Relaxed structures from a DFT study of a free-standing 1.16 nm thick (100) film of Ir (Fm-3m); 6 atomic layers, with 6.7 H atoms/nm² adsorbed in an ordered layer on the top face

They can include metastable forms, forms that only their symmetry keeps from distorting, and reference structures, such as a clean host or a free molecule. Many lattices were held, and may come from another functional.

A film (1 H and 12 Ir atoms), relaxed in PBEsol:
13
Lattice="2.724 2.724 0 -2.724 2.724 0 0 0 24.6" pbc="T T F"
Ir -1.283 1.363 7.499
Ir -1.277 4.087 7.499
Ir -2.642 2.726 9.304
Ir 0.082 2.723 9.304
Ir -1.283 1.363 11.228
Ir -1.278 4.087 11.228
Ir -2.642 2.722 13.145
Ir 0.082 2.727 13.145
Ir -1.274 1.363 15.065
Ir -1.287 4.087 15.065
Ir -2.642 2.722 16.892
Ir 0.082 2.727 16.892
H 0.082 1.363 18.057

A film (1 H and 12 Ir atoms), relaxed in r2SCAN:
13
Lattice="2.724 2.724 0 -2.724 2.724 0 0 0 24.6" pbc="T T F"
Ir -1.281 1.363 7.455
Ir -1.28 4.087 7.455
Ir -2.642 2.725 9.277
Ir 0.082 2.724 9.277
Ir -1.281 1.363 11.215
Ir -1.28 4.087 11.215
Ir -2.642 2.718 13.153
Ir 0.082 2.731 13.153
Ir -1.274 1.363 15.087
Ir -1.287 4.087 15.087
Ir -2.642 2.721 16.931
Ir 0.082 2.728 16.931
H 0.082 1.363 18.089

A film (1 H and 12 Ir atoms), relaxed in PBEsol:
13
Lattice="2.724 2.724 0 -2.724 2.724 0 0 0 24.6" pbc="T T F"
Ir -1.329 1.397 7.597
Ir 1.395 1.397 7.597
Ir 0.033 0.035 9.404
Ir 0.033 2.759 9.401
Ir -1.329 1.397 11.324
Ir 1.395 1.397 11.324
Ir 0.033 0.035 13.236
Ir 0.033 2.759 13.248
Ir -1.329 1.397 15.17
Ir 1.395 1.397 15.17
Ir 0.033 0.035 16.994
Ir 0.033 2.759 16.973
H 0.033 0.035 18.597

A film (1 H and 12 Ir atoms), relaxed in r2SCAN:
13
Lattice="2.724 2.724 0 -2.724 2.724 0 0 0 24.6" pbc="T T F"
Ir -1.329 1.397 7.552
Ir 1.395 1.397 7.552
Ir 0.033 0.035 9.372
Ir 0.033 2.759 9.377
Ir -1.329 1.397 11.312
Ir 1.395 1.397 11.312
Ir 0.033 0.035 13.24
Ir 0.033 2.759 13.253
Ir -1.329 1.397 15.191
Ir 1.395 1.397 15.191
Ir 0.033 0.035 17.039
Ir 0.033 2.759 17.008
H 0.033 0.035 18.633
